Relaxed structures from a DFT study of the solute In on the (0001) surface of Ru (P63/mmc); unreconstructed, on the vicinal (01-19) surface with terraces 10.5 Å wide on average, between A and B steps in turn, one In per 8.1 Å of step

They can include metastable forms, forms that only their symmetry keeps from distorting, and reference structures, such as a clean host or a free molecule. Many lattices were held, and may come from another functional.

A slab (1 In and 137 Ru atoms), relaxed in PBEsol with the first 69 atoms held:
138
Lattice="8.0601 0 0 4.0301 21.3647 0 0 0 24.2" pbc="T T F"
Ru 2.687 12.112 5.488
Ru 5.373 12.112 5.488
Ru 8.06 12.112 5.488
Ru 1.343 1.81 5.565
Ru 4.03 1.81 5.565
Ru 6.717 1.81 5.565
Ru 4.03 14.392 5.949
Ru 6.717 14.392 5.949
Ru 9.403 14.392 5.949
Ru 2.687 4.09 6.026
Ru 5.373 4.09 6.026
Ru 8.06 4.09 6.026
Ru 5.373 16.673 6.41
Ru 8.06 16.673 6.41
Ru 10.747 16.673 6.41
Ru 1.343 6.371 6.487
Ru 4.03 6.371 6.487
Ru 6.717 6.371 6.487
Ru 2.687 8.651 6.949
Ru 5.373 8.651 6.949
Ru 8.06 8.651 6.949
Ru 4.03 18.954 6.872
Ru 6.717 18.954 6.872
Ru 9.403 18.954 6.872
Ru 5.373 21.234 7.333
Ru 8.06 21.234 7.333
Ru 10.747 21.234 7.333
Ru 4.03 10.932 7.41
Ru 6.717 10.932 7.41
Ru 9.403 10.932 7.41
Ru 2.687 2.15 7.794
Ru 5.373 2.15 7.794
Ru 8.06 2.15 7.794
Ru 2.687 13.213 7.871
Ru 5.373 13.213 7.871
Ru 8.06 13.213 7.871
Ru 1.343 4.431 8.255
Ru 4.03 4.431 8.255
Ru 6.717 4.431 8.255
Ru 4.03 15.493 8.332
Ru 6.717 15.493 8.332
Ru 9.403 15.493 8.332
Ru 2.687 6.711 8.717
Ru 5.373 6.711 8.717
Ru 8.06 6.711 8.717
Ru 5.373 17.774 8.793
Ru 8.06 17.774 8.793
Ru 10.747 17.774 8.793
Ru 4.03 8.992 9.178
Ru 6.717 8.992 9.178
Ru 9.403 8.992 9.178
Ru 4.03 20.054 9.255
Ru 6.717 20.054 9.255
Ru 9.403 20.054 9.255
Ru 2.687 11.272 9.639
Ru 5.373 11.272 9.639
Ru 8.06 11.272 9.639
Ru 1.343 0.97 9.716
Ru 4.03 0.97 9.716
Ru 6.717 0.97 9.716
Ru 4.03 13.553 10.1
Ru 6.717 13.553 10.1
Ru 9.403 13.553 10.1
Ru 2.687 3.251 10.177
Ru 5.373 3.251 10.177
Ru 8.06 3.251 10.177
Ru 5.373 15.834 10.562
Ru 8.06 15.834 10.562
Ru 10.747 15.834 10.562
Ru 4.034 5.533 10.63
Ru 6.713 5.533 10.63
Ru 1.343 5.525 10.655
Ru 4.031 18.117 11.006
Ru 6.716 18.117 11.006
Ru 9.403 18.122 11.007
Ru 2.686 7.824 11.088
Ru 5.373 7.823 11.098
Ru 8.06 7.824 11.088
Ru 5.373 20.41 11.493
Ru 8.062 20.41 11.497
Ru 10.745 20.41 11.497
Ru 4.03 10.115 11.553
Ru 6.716 10.115 11.553
Ru 9.403 10.111 11.556
Ru 2.686 1.308 11.965
Ru 5.373 1.306 11.968
Ru 8.061 1.308 11.965
Ru 2.686 12.383 12.034
Ru 5.373 12.383 12.034
Ru 8.06 12.383 12.034
Ru 1.343 3.594 12.395
Ru 4.023 3.584 12.436
Ru 6.724 3.584 12.436
Ru 4.03 14.654 12.513
Ru 6.716 14.654 12.513
Ru 9.403 14.652 12.512
Ru 2.683 5.874 12.838
Ru 8.064 5.874 12.838
Ru 5.373 5.867 12.878
Ru 5.373 16.925 12.939
Ru 8.059 16.926 12.942
Ru 10.747 16.926 12.942
Ru 9.403 8.139 13.329
Ru 4.029 8.151 13.319
Ru 6.718 8.151 13.319
Ru 4.03 19.205 13.391
Ru 6.717 19.205 13.391
Ru 9.403 19.196 13.39
Ru 2.685 10.474 13.819
Ru 5.373 10.468 13.814
Ru 8.062 10.474 13.819
Ru 1.343 0.155 13.878
Ru 4.019 0.171 13.887
Ru 6.728 0.171 13.887
Ru 4.03 12.739 14.204
Ru 6.717 12.739 14.204
Ru 9.403 12.74 14.204
Ru 2.733 2.349 14.277
Ru 8.013 2.349 14.277
Ru 5.373 2.426 14.285
Ru 5.373 14.997 14.648
Ru 8.059 14.996 14.65
Ru 10.748 14.996 14.65
Ru 4.12 4.691 14.734
Ru 6.627 4.691 14.734
Ru 4.03 17.309 15.097
Ru 6.716 17.309 15.097
Ru 9.403 17.304 15.099
In 1.343 4.611 15.233
Ru 5.373 7.018 15.152
Ru 2.713 7.069 15.186
Ru 8.034 7.069 15.186
Ru 5.373 19.47 15.493
Ru 8.063 19.466 15.49
Ru 10.744 19.466 15.49
Ru 4.029 9.184 15.576
Ru 6.718 9.184 15.576
Ru 9.403 9.183 15.584

A slab (1 In and 137 Ru atoms), relaxed in PBEsol with the first 69 atoms held:
138
Lattice="8.0601 0 0 4.0301 21.3647 0 0 0 24.2" pbc="T T F"
Ru 2.687 12.112 5.488
Ru 5.373 12.112 5.488
Ru 8.06 12.112 5.488
Ru 1.343 1.81 5.565
Ru 4.03 1.81 5.565
Ru 6.717 1.81 5.565
Ru 4.03 14.392 5.949
Ru 6.717 14.392 5.949
Ru 9.403 14.392 5.949
Ru 2.687 4.09 6.026
Ru 5.373 4.09 6.026
Ru 8.06 4.09 6.026
Ru 5.373 16.673 6.41
Ru 8.06 16.673 6.41
Ru 10.747 16.673 6.41
Ru 1.343 6.371 6.487
Ru 4.03 6.371 6.487
Ru 6.717 6.371 6.487
Ru 2.687 8.651 6.949
Ru 5.373 8.651 6.949
Ru 8.06 8.651 6.949
Ru 4.03 18.954 6.872
Ru 6.717 18.954 6.872
Ru 9.403 18.954 6.872
Ru 5.373 21.234 7.333
Ru 8.06 21.234 7.333
Ru 10.747 21.234 7.333
Ru 4.03 10.932 7.41
Ru 6.717 10.932 7.41
Ru 9.403 10.932 7.41
Ru 2.687 2.15 7.794
Ru 5.373 2.15 7.794
Ru 8.06 2.15 7.794
Ru 2.687 13.213 7.871
Ru 5.373 13.213 7.871
Ru 8.06 13.213 7.871
Ru 1.343 4.431 8.255
Ru 4.03 4.431 8.255
Ru 6.717 4.431 8.255
Ru 4.03 15.493 8.332
Ru 6.717 15.493 8.332
Ru 9.403 15.493 8.332
Ru 2.687 6.711 8.717
Ru 5.373 6.711 8.717
Ru 8.06 6.711 8.717
Ru 5.373 17.774 8.793
Ru 8.06 17.774 8.793
Ru 10.747 17.774 8.793
Ru 4.03 8.992 9.178
Ru 6.717 8.992 9.178
Ru 9.403 8.992 9.178
Ru 4.03 20.054 9.255
Ru 6.717 20.054 9.255
Ru 9.403 20.054 9.255
Ru 2.687 11.272 9.639
Ru 5.373 11.272 9.639
Ru 8.06 11.272 9.639
Ru 1.343 0.97 9.716
Ru 4.03 0.97 9.716
Ru 6.717 0.97 9.716
Ru 4.03 13.553 10.1
Ru 6.717 13.553 10.1
Ru 9.403 13.553 10.1
Ru 2.687 3.251 10.177
Ru 5.373 3.251 10.177
Ru 8.06 3.251 10.177
Ru 5.373 15.834 10.562
Ru 8.06 15.834 10.562
Ru 10.747 15.834 10.562
Ru 1.344 5.529 10.633
Ru 4.029 5.529 10.633
Ru 6.717 5.53 10.64
Ru 4.029 18.123 11.006
Ru 6.717 18.124 11.008
Ru 9.404 18.123 11.006
Ru 2.687 7.825 11.1
Ru 5.374 7.819 11.093
Ru 8.059 7.819 11.093
Ru 4.034 10.107 11.543
Ru 9.399 10.107 11.543
Ru 5.375 20.415 11.492
Ru 8.059 20.415 11.492
Ru 10.747 20.414 11.487
Ru 6.717 10.12 11.579
Ru 2.687 1.309 11.956
Ru 5.372 1.308 11.96
Ru 8.061 1.308 11.96
Ru 2.687 12.417 11.991
Ru 5.366 12.377 12.055
Ru 8.067 12.377 12.055
Ru 1.342 3.577 12.418
Ru 4.032 3.577 12.418
Ru 6.717 3.573 12.42
Ru 4.036 14.667 12.506
Ru 6.717 14.659 12.507
Ru 9.398 14.667 12.506
Ru 2.687 5.847 12.879
Ru 5.367 5.856 12.872
Ru 8.067 5.856 12.872
Ru 5.377 16.949 12.942
Ru 8.056 16.949 12.942
Ru 10.747 16.947 12.94
Ru 4.044 8.096 13.334
Ru 6.717 8.128 13.338
Ru 9.389 8.096 13.334
Ru 4.029 19.22 13.39
Ru 6.717 19.221 13.394
Ru 9.405 19.22 13.39
Ru 1.344 0.168 13.88
Ru 4.029 0.168 13.88
Ru 6.717 0.157 13.878
Ru 5.442 10.449 13.867
Ru 7.991 10.449 13.867
In 2.687 10.559 14.06
Ru 6.717 12.752 14.224
Ru 2.687 2.414 14.263
Ru 5.375 2.411 14.267
Ru 8.058 2.411 14.267
Ru 4.109 12.868 14.254
Ru 9.324 12.868 14.254
Ru 5.371 15.019 14.641
Ru 8.063 15.019 14.641
Ru 10.747 15.026 14.638
Ru 1.342 4.664 14.725
Ru 4.032 4.664 14.725
Ru 6.717 4.657 14.718
Ru 4.037 17.328 15.099
Ru 9.397 17.328 15.099
Ru 6.717 17.35 15.107
Ru 2.687 6.945 15.166
Ru 5.369 6.937 15.167
Ru 8.065 6.937 15.167
Ru 5.368 19.487 15.498
Ru 8.065 19.487 15.498
Ru 10.747 19.481 15.498
Ru 6.717 9.112 15.627
Ru 4.115 9.007 15.708
Ru 9.318 9.007 15.708

A slab (1 In and 137 Ru atoms), relaxed in PBEsol with the first 69 atoms held:
138
Lattice="8.0601 0 0 4.0301 21.3647 0 0 0 24.2" pbc="T T F"
Ru 2.687 12.112 5.488
Ru 5.373 12.112 5.488
Ru 8.06 12.112 5.488
Ru 1.343 1.81 5.565
Ru 4.03 1.81 5.565
Ru 6.717 1.81 5.565
Ru 4.03 14.392 5.949
Ru 6.717 14.392 5.949
Ru 9.403 14.392 5.949
Ru 2.687 4.09 6.026
Ru 5.373 4.09 6.026
Ru 8.06 4.09 6.026
Ru 5.373 16.673 6.41
Ru 8.06 16.673 6.41
Ru 10.747 16.673 6.41
Ru 1.343 6.371 6.487
Ru 4.03 6.371 6.487
Ru 6.717 6.371 6.487
Ru 2.687 8.651 6.949
Ru 5.373 8.651 6.949
Ru 8.06 8.651 6.949
Ru 4.03 18.954 6.872
Ru 6.717 18.954 6.872
Ru 9.403 18.954 6.872
Ru 5.373 21.234 7.333
Ru 8.06 21.234 7.333
Ru 10.747 21.234 7.333
Ru 4.03 10.932 7.41
Ru 6.717 10.932 7.41
Ru 9.403 10.932 7.41
Ru 2.687 2.15 7.794
Ru 5.373 2.15 7.794
Ru 8.06 2.15 7.794
Ru 2.687 13.213 7.871
Ru 5.373 13.213 7.871
Ru 8.06 13.213 7.871
Ru 1.343 4.431 8.255
Ru 4.03 4.431 8.255
Ru 6.717 4.431 8.255
Ru 4.03 15.493 8.332
Ru 6.717 15.493 8.332
Ru 9.403 15.493 8.332
Ru 2.687 6.711 8.717
Ru 5.373 6.711 8.717
Ru 8.06 6.711 8.717
Ru 5.373 17.774 8.793
Ru 8.06 17.774 8.793
Ru 10.747 17.774 8.793
Ru 4.03 8.992 9.178
Ru 6.717 8.992 9.178
Ru 9.403 8.992 9.178
Ru 4.03 20.054 9.255
Ru 6.717 20.054 9.255
Ru 9.403 20.054 9.255
Ru 2.687 11.272 9.639
Ru 5.373 11.272 9.639
Ru 8.06 11.272 9.639
Ru 1.343 0.97 9.716
Ru 4.03 0.97 9.716
Ru 6.717 0.97 9.716
Ru 4.03 13.553 10.1
Ru 6.717 13.553 10.1
Ru 9.403 13.553 10.1
Ru 2.687 3.251 10.177
Ru 5.373 3.251 10.177
Ru 8.06 3.251 10.177
Ru 5.373 15.834 10.562
Ru 8.06 15.834 10.562
Ru 10.747 15.834 10.562
Ru 1.343 5.53 10.639
Ru 4.028 5.528 10.633
Ru 6.719 5.528 10.633
Ru 4.03 18.12 11.006
Ru 6.717 18.12 11.006
Ru 9.403 18.121 11.009
Ru 2.685 7.819 11.091
Ru 5.373 7.823 11.103
Ru 8.062 7.819 11.091
Ru 5.373 20.413 11.495
Ru 8.059 20.41 11.495
Ru 10.748 20.41 11.495
Ru 4.038 10.114 11.556
Ru 6.709 10.114 11.556
Ru 9.403 10.11 11.569
Ru 2.684 1.309 11.964
Ru 5.373 1.31 11.961
Ru 8.063 1.309 11.964
Ru 2.687 12.387 12.034
Ru 5.373 12.379 12.046
Ru 8.06 12.387 12.034
Ru 1.343 3.58 12.423
Ru 4.032 3.583 12.428
Ru 6.715 3.583 12.428
Ru 9.403 14.649 12.511
Ru 4.034 14.658 12.51
Ru 6.713 14.658 12.51
Ru 2.689 5.865 12.875
Ru 5.373 5.864 12.866
Ru 8.058 5.865 12.875
Ru 5.373 16.929 12.939
Ru 8.061 16.931 12.943
Ru 10.746 16.931 12.943
Ru 4.018 8.141 13.323
Ru 6.729 8.141 13.323
Ru 9.403 8.155 13.291
Ru 4.03 19.21 13.395
Ru 6.717 19.21 13.395
Ru 9.403 19.208 13.394
Ru 2.687 10.472 13.773
Ru 5.373 10.469 13.834
Ru 8.06 10.472 13.773
Ru 1.343 0.155 13.878
Ru 4.027 0.17 13.883
Ru 6.72 0.17 13.883
Ru 9.403 12.736 14.194
Ru 4.03 12.752 14.207
Ru 6.717 12.752 14.207
Ru 2.699 2.417 14.272
Ru 5.373 2.389 14.266
Ru 8.048 2.417 14.272
Ru 5.373 14.995 14.647
Ru 8.059 15.001 14.647
Ru 10.748 15.001 14.647
Ru 1.343 4.699 14.718
Ru 4.014 4.719 14.722
Ru 6.733 4.719 14.722
Ru 4.028 17.309 15.097
Ru 6.718 17.309 15.097
Ru 9.403 17.311 15.1
Ru 2.716 6.913 15.165
Ru 8.031 6.913 15.165
Ru 5.373 6.995 15.168
Ru 5.373 19.467 15.497
Ru 8.06 19.469 15.495
Ru 10.747 19.469 15.495
Ru 4.105 9.173 15.59
Ru 6.642 9.173 15.59
In 9.403 9.302 15.979

A slab (1 In and 138 Ru atoms), relaxed in PBEsol with the first 69 atoms held:
139
Lattice="8.0601 0 0 4.0301 21.3647 0 0 0 24.2" pbc="T T F"
Ru 2.687 12.112 5.488
Ru 5.373 12.112 5.488
Ru 8.06 12.112 5.488
Ru 1.343 1.81 5.565
Ru 4.03 1.81 5.565
Ru 6.717 1.81 5.565
Ru 4.03 14.392 5.949
Ru 6.717 14.392 5.949
Ru 9.403 14.392 5.949
Ru 2.687 4.09 6.026
Ru 5.373 4.09 6.026
Ru 8.06 4.09 6.026
Ru 5.373 16.673 6.41
Ru 8.06 16.673 6.41
Ru 10.747 16.673 6.41
Ru 1.343 6.371 6.487
Ru 4.03 6.371 6.487
Ru 6.717 6.371 6.487
Ru 2.687 8.651 6.949
Ru 5.373 8.651 6.949
Ru 8.06 8.651 6.949
Ru 4.03 18.954 6.872
Ru 6.717 18.954 6.872
Ru 9.403 18.954 6.872
Ru 5.373 21.234 7.333
Ru 8.06 21.234 7.333
Ru 10.747 21.234 7.333
Ru 4.03 10.932 7.41
Ru 6.717 10.932 7.41
Ru 9.403 10.932 7.41
Ru 2.687 2.15 7.794
Ru 5.373 2.15 7.794
Ru 8.06 2.15 7.794
Ru 2.687 13.213 7.871
Ru 5.373 13.213 7.871
Ru 8.06 13.213 7.871
Ru 1.343 4.431 8.255
Ru 4.03 4.431 8.255
Ru 6.717 4.431 8.255
Ru 4.03 15.493 8.332
Ru 6.717 15.493 8.332
Ru 9.403 15.493 8.332
Ru 2.687 6.711 8.717
Ru 5.373 6.711 8.717
Ru 8.06 6.711 8.717
Ru 5.373 17.774 8.793
Ru 8.06 17.774 8.793
Ru 10.747 17.774 8.793
Ru 4.03 8.992 9.178
Ru 6.717 8.992 9.178
Ru 9.403 8.992 9.178
Ru 4.03 20.054 9.255
Ru 6.717 20.054 9.255
Ru 9.403 20.054 9.255
Ru 2.687 11.272 9.639
Ru 5.373 11.272 9.639
Ru 8.06 11.272 9.639
Ru 1.343 0.97 9.716
Ru 4.03 0.97 9.716
Ru 6.717 0.97 9.716
Ru 4.03 13.553 10.1
Ru 6.717 13.553 10.1
Ru 9.403 13.553 10.1
Ru 2.687 3.251 10.177
Ru 5.373 3.251 10.177
Ru 8.06 3.251 10.177
Ru 5.373 15.834 10.562
Ru 8.06 15.834 10.562
Ru 10.747 15.834 10.562
Ru 1.343 5.532 10.637
Ru 4.03 5.531 10.637
Ru 6.717 5.532 10.637
Ru 4.03 18.12 11.008
Ru 6.717 18.122 11.01
Ru 9.403 18.122 11.01
Ru 2.686 7.818 11.094
Ru 5.374 7.818 11.094
Ru 8.06 7.822 11.093
Ru 5.374 20.414 11.495
Ru 8.06 20.417 11.495
Ru 10.747 20.414 11.495
Ru 4.03 10.113 11.568
Ru 6.708 10.11 11.558
Ru 9.412 10.11 11.558
Ru 2.685 1.312 11.966
Ru 5.375 1.312 11.966
Ru 8.06 1.312 11.965
Ru 2.693 12.378 12.041
Ru 5.368 12.378 12.041
Ru 8.06 12.384 12.044
Ru 1.341 3.587 12.427
Ru 4.03 3.588 12.425
Ru 6.719 3.587 12.427
Ru 4.03 14.655 12.511
Ru 6.718 14.661 12.507
Ru 9.402 14.661 12.507
Ru 2.687 5.86 12.877
Ru 5.373 5.86 12.877
Ru 8.06 5.872 12.883
Ru 5.371 16.932 12.943
Ru 8.06 16.93 12.946
Ru 10.75 16.932 12.943
Ru 4.03 8.134 13.32
Ru 6.713 8.147 13.32
Ru 9.407 8.147 13.32
Ru 4.03 19.216 13.395
Ru 6.72 19.213 13.398
Ru 9.4 19.213 13.398
Ru 8.06 10.429 13.756
Ru 2.688 10.464 13.819
Ru 5.372 10.464 13.819
Ru 1.343 0.163 13.883
Ru 4.03 0.164 13.88
Ru 6.718 0.163 13.883
Ru 4.03 12.747 14.21
Ru 6.677 12.763 14.224
Ru 9.444 12.763 14.224
Ru 2.686 2.43 14.27
Ru 5.374 2.43 14.27
Ru 8.06 2.426 14.271
Ru 5.373 14.999 14.648
Ru 10.747 14.999 14.648
Ru 1.343 4.691 14.728
Ru 4.03 4.69 14.727
Ru 6.718 4.691 14.728
Ru 8.06 15.009 14.655
Ru 4.03 17.322 15.1
Ru 6.715 17.31 15.098
Ru 9.405 17.31 15.098
Ru 2.687 7.005 15.162
Ru 5.373 7.005 15.162
Ru 8.06 7.028 15.172
Ru 5.375 19.471 15.499
Ru 8.06 19.465 15.502
Ru 10.745 19.471 15.499
Ru 4.03 9.164 15.58
Ru 6.703 9.169 15.618
Ru 9.417 9.169 15.618
In 8.06 11.55 16.318

A slab (1 In and 137 Ru atoms), relaxed in PBEsol with the first 69 atoms held:
138
Lattice="8.0601 0 0 4.0301 21.3647 0 0 0 24.2" pbc="T T F"
Ru 2.687 12.112 5.488
Ru 5.373 12.112 5.488
Ru 8.06 12.112 5.488
Ru 1.343 1.81 5.565
Ru 4.03 1.81 5.565
Ru 6.717 1.81 5.565
Ru 4.03 14.392 5.949
Ru 6.717 14.392 5.949
Ru 9.403 14.392 5.949
Ru 2.687 4.09 6.026
Ru 5.373 4.09 6.026
Ru 8.06 4.09 6.026
Ru 5.373 16.673 6.41
Ru 8.06 16.673 6.41
Ru 10.747 16.673 6.41
Ru 1.343 6.371 6.487
Ru 4.03 6.371 6.487
Ru 6.717 6.371 6.487
Ru 2.687 8.651 6.949
Ru 5.373 8.651 6.949
Ru 8.06 8.651 6.949
Ru 4.03 18.954 6.872
Ru 6.717 18.954 6.872
Ru 9.403 18.954 6.872
Ru 5.373 21.234 7.333
Ru 8.06 21.234 7.333
Ru 10.747 21.234 7.333
Ru 4.03 10.932 7.41
Ru 6.717 10.932 7.41
Ru 9.403 10.932 7.41
Ru 2.687 2.15 7.794
Ru 5.373 2.15 7.794
Ru 8.06 2.15 7.794
Ru 2.687 13.213 7.871
Ru 5.373 13.213 7.871
Ru 8.06 13.213 7.871
Ru 1.343 4.431 8.255
Ru 4.03 4.431 8.255
Ru 6.717 4.431 8.255
Ru 4.03 15.493 8.332
Ru 6.717 15.493 8.332
Ru 9.403 15.493 8.332
Ru 2.687 6.711 8.717
Ru 5.373 6.711 8.717
Ru 8.06 6.711 8.717
Ru 5.373 17.774 8.793
Ru 8.06 17.774 8.793
Ru 10.747 17.774 8.793
Ru 4.03 8.992 9.178
Ru 6.717 8.992 9.178
Ru 9.403 8.992 9.178
Ru 4.03 20.054 9.255
Ru 6.717 20.054 9.255
Ru 9.403 20.054 9.255
Ru 2.687 11.272 9.639
Ru 5.373 11.272 9.639
Ru 8.06 11.272 9.639
Ru 1.343 0.97 9.716
Ru 4.03 0.97 9.716
Ru 6.717 0.97 9.716
Ru 4.03 13.553 10.1
Ru 6.717 13.553 10.1
Ru 9.403 13.553 10.1
Ru 2.687 3.251 10.177
Ru 5.373 3.251 10.177
Ru 8.06 3.251 10.177
Ru 5.373 15.834 10.562
Ru 8.06 15.834 10.562
Ru 10.747 15.834 10.562
Ru 1.343 5.528 10.641
Ru 4.03 5.536 10.633
Ru 6.717 5.536 10.633
Ru 4.031 18.12 11.012
Ru 6.716 18.12 11.012
Ru 9.403 18.121 11.009
Ru 2.685 7.825 11.092
Ru 5.373 7.827 11.093
Ru 8.062 7.825 11.092
Ru 5.373 20.418 11.486
Ru 8.052 20.416 11.51
Ru 10.755 20.416 11.51
Ru 4.029 10.114 11.557
Ru 6.718 10.114 11.557
Ru 9.403 10.116 11.556
Ru 2.688 1.315 11.937
Ru 5.373 1.319 11.949
Ru 8.059 1.315 11.937
Ru 2.686 12.376 12.031
Ru 5.373 12.379 12.031
Ru 8.06 12.376 12.031
Ru 1.343 3.592 12.436
Ru 4.031 3.606 12.414
Ru 6.716 3.606 12.414
Ru 4.03 14.643 12.509
Ru 6.717 14.643 12.509
Ru 9.403 14.646 12.507
Ru 2.686 5.879 12.872
Ru 5.373 5.886 12.871
Ru 8.061 5.879 12.872
Ru 5.373 16.91 12.942
Ru 8.063 16.925 12.936
Ru 10.744 16.925 12.936
Ru 4.032 8.148 13.32
Ru 6.715 8.148 13.32
Ru 9.403 8.147 13.324
Ru 4.031 19.184 13.428
Ru 6.716 19.184 13.428
Ru 9.403 19.205 13.406
Ru 2.683 10.468 13.822
Ru 5.373 10.466 13.818
Ru 8.064 10.468 13.822
Ru 4.095 0.152 13.888
Ru 6.652 0.152 13.888
Ru 4.029 12.727 14.202
Ru 6.718 12.727 14.202
Ru 9.403 12.725 14.202
Ru 5.373 2.434 14.25
Ru 2.74 2.546 14.3
Ru 8.007 2.546 14.3
In 1.343 0.193 14.375
Ru 5.373 14.943 14.643
Ru 8.062 14.972 14.641
Ru 10.745 14.972 14.641
Ru 1.343 4.701 14.732
Ru 4.022 4.704 14.718
Ru 6.725 4.704 14.718
Ru 4.002 17.234 15.091
Ru 6.745 17.234 15.091
Ru 9.403 17.304 15.103
Ru 2.695 7.029 15.164
Ru 5.373 7.045 15.17
Ru 8.052 7.029 15.164
Ru 8.049 19.413 15.519
Ru 10.758 19.413 15.519
Ru 4.028 9.182 15.584
Ru 6.719 9.182 15.584
Ru 9.403 9.182 15.585
Ru 5.373 19.208 15.667

A slab (1 In and 137 Ru atoms), relaxed in PBEsol with the first 69 atoms held:
138
Lattice="8.0601 0 0 4.0301 21.3647 0 0 0 24.2" pbc="T T F"
Ru 2.687 12.112 5.488
Ru 5.373 12.112 5.488
Ru 8.06 12.112 5.488
Ru 1.343 1.81 5.565
Ru 4.03 1.81 5.565
Ru 6.717 1.81 5.565
Ru 4.03 14.392 5.949
Ru 6.717 14.392 5.949
Ru 9.403 14.392 5.949
Ru 2.687 4.09 6.026
Ru 5.373 4.09 6.026
Ru 8.06 4.09 6.026
Ru 5.373 16.673 6.41
Ru 8.06 16.673 6.41
Ru 10.747 16.673 6.41
Ru 1.343 6.371 6.487
Ru 4.03 6.371 6.487
Ru 6.717 6.371 6.487
Ru 2.687 8.651 6.949
Ru 5.373 8.651 6.949
Ru 8.06 8.651 6.949
Ru 4.03 18.954 6.872
Ru 6.717 18.954 6.872
Ru 9.403 18.954 6.872
Ru 5.373 21.234 7.333
Ru 8.06 21.234 7.333
Ru 10.747 21.234 7.333
Ru 4.03 10.932 7.41
Ru 6.717 10.932 7.41
Ru 9.403 10.932 7.41
Ru 2.687 2.15 7.794
Ru 5.373 2.15 7.794
Ru 8.06 2.15 7.794
Ru 2.687 13.213 7.871
Ru 5.373 13.213 7.871
Ru 8.06 13.213 7.871
Ru 1.343 4.431 8.255
Ru 4.03 4.431 8.255
Ru 6.717 4.431 8.255
Ru 4.03 15.493 8.332
Ru 6.717 15.493 8.332
Ru 9.403 15.493 8.332
Ru 2.687 6.711 8.717
Ru 5.373 6.711 8.717
Ru 8.06 6.711 8.717
Ru 5.373 17.774 8.793
Ru 8.06 17.774 8.793
Ru 10.747 17.774 8.793
Ru 4.03 8.992 9.178
Ru 6.717 8.992 9.178
Ru 9.403 8.992 9.178
Ru 4.03 20.054 9.255
Ru 6.717 20.054 9.255
Ru 9.403 20.054 9.255
Ru 2.687 11.272 9.639
Ru 5.373 11.272 9.639
Ru 8.06 11.272 9.639
Ru 1.343 0.97 9.716
Ru 4.03 0.97 9.716
Ru 6.717 0.97 9.716
Ru 4.03 13.553 10.1
Ru 6.717 13.553 10.1
Ru 9.403 13.553 10.1
Ru 2.687 3.251 10.177
Ru 5.373 3.251 10.177
Ru 8.06 3.251 10.177
Ru 5.373 15.834 10.562
Ru 8.06 15.834 10.562
Ru 10.747 15.834 10.562
Ru 1.343 5.532 10.637
Ru 4.03 5.532 10.637
Ru 6.717 5.53 10.638
Ru 4.024 18.121 11.008
Ru 6.717 18.115 11.013
Ru 9.409 18.121 11.008
Ru 2.687 7.821 11.093
Ru 5.373 7.823 11.092
Ru 8.061 7.823 11.092
Ru 5.374 20.414 11.488
Ru 8.06 20.414 11.488
Ru 10.747 20.407 11.509
Ru 4.029 10.113 11.558
Ru 6.717 10.114 11.557
Ru 9.404 10.113 11.558
Ru 2.687 1.307 11.973
Ru 5.369 1.318 11.968
Ru 8.065 1.318 11.968
Ru 2.687 12.378 12.036
Ru 5.372 12.379 12.037
Ru 8.061 12.379 12.037
Ru 1.342 3.589 12.423
Ru 4.031 3.589 12.423
Ru 6.717 3.587 12.427
Ru 4.031 14.651 12.506
Ru 6.717 14.652 12.509
Ru 9.402 14.651 12.506
Ru 2.687 5.864 12.875
Ru 5.373 5.865 12.875
Ru 8.06 5.865 12.875
Ru 5.369 16.923 12.944
Ru 8.065 16.923 12.944
Ru 10.747 16.931 12.956
Ru 4.031 8.138 13.32
Ru 6.717 8.139 13.319
Ru 9.403 8.138 13.32
Ru 4.02 19.223 13.383
Ru 6.717 19.223 13.363
Ru 9.413 19.223 13.383
Ru 6.717 0.183 13.845
Ru 2.687 10.461 13.819
Ru 5.37 10.47 13.826
Ru 8.063 10.47 13.826
Ru 1.346 0.161 13.87
Ru 4.027 0.161 13.87
Ru 4.032 12.732 14.201
Ru 6.717 12.702 14.199
Ru 9.401 12.732 14.201
Ru 2.687 2.435 14.271
Ru 5.369 2.437 14.275
Ru 8.065 2.437 14.275
Ru 5.357 15.019 14.646
Ru 8.077 15.019 14.646
Ru 1.343 4.694 14.725
Ru 4.03 4.694 14.725
Ru 6.717 4.691 14.729
Ru 10.747 15.002 14.658
Ru 4.078 17.221 15.094
Ru 9.356 17.221 15.094
Ru 6.717 17.324 15.084
Ru 2.687 7.009 15.162
Ru 5.373 7.013 15.161
Ru 8.06 7.013 15.161
Ru 5.432 19.472 15.508
Ru 8.001 19.472 15.508
Ru 4.031 9.169 15.582
Ru 6.717 9.171 15.581
Ru 9.402 9.169 15.582
In 10.747 19.58 15.928
